Relaxed crystal structures

SrCd2Sb2 (P-3m1), relaxed in r2SCAN+rVV10:
{"group": "P-3m1", "cell": {"a": 4.724, "c": 7.817}, "sites": [["Sr", "1a", 0, 0, 0], ["Cd", "2d", "1/3", "2/3", 0.3691], ["Sb", "2d", "1/3", "2/3", 0.7496]]}

SrMg2Sb2 (P-3m1), relaxed in r2SCAN+rVV10:
{"group": "P-3m1", "cell": {"a": 4.709, "c": 7.818}, "sites": [["Sr", "1a", 0, 0, 0], ["Mg", "2d", "1/3", "2/3", 0.3723], ["Sb", "2d", "1/3", "2/3", 0.7429]]}

CaMg2Sb2 (P-3m1), relaxed in r2SCAN+rVV10:
{"group": "P-3m1", "cell": {"a": 4.647, "c": 7.523}, "sites": [["Ca", "1a", 0, 0, 0], ["Mg", "2d", "1/3", "2/3", 0.3687], ["Sb", "2d", "1/3", "2/3", 0.7549]]}

BaCa2Sb2 (P-3m1), relaxed in r2SCAN+rVV10:
{"group": "P-3m1", "cell": {"a": 5.168, "c": 8.323}, "sites": [["Ba", "1a", 0, 0, 0], ["Ca", "2d", "1/3", "2/3", 0.3627], ["Sb", "2d", "1/3", "2/3", 0.7496]]}

BaMg2Sb2 (P-3m1), relaxed in r2SCAN+rVV10:
{"group": "P-3m1", "cell": {"a": 4.773, "c": 8.145}, "sites": [["Ba", "1a", 0, 0, 0], ["Mg", "2d", "1/3", "2/3", 0.3764], ["Sb", "2d", "1/3", "2/3", 0.7315]]}

Na2HfSb2 (P-3m1), no spin, relaxed in r2SCAN+rVV10:
{"group": "P-3m1", "cell": {"a": 4.404, "c": 8.059}, "sites": [["Hf", "1a", 0, 0, 0], ["Na", "2d", "1/3", "2/3", 0.3807], ["Sb", "2d", "1/3", "2/3", 0.8077]]}

Mg3Sb2 (P-3m1), relaxed in r2SCAN+rVV10:
{"group": "P-3m1", "cell": {"a": 4.554, "c": 7.216}, "sites": [["Mg", "1a", 0, 0, 0], ["Mg", "2d", "1/3", "2/3", 0.3666], ["Sb", "2d", "1/3", "2/3", 0.7721]]}

CaCd2Sb2 (P-3m1), relaxed in r2SCAN+rVV10:
{"group": "P-3m1", "cell": {"a": 4.656, "c": 7.568}, "sites": [["Ca", "1a", 0, 0, 0], ["Cd", "2d", "1/3", "2/3", 0.3706], ["Sb", "2d", "1/3", "2/3", 0.7633]]}
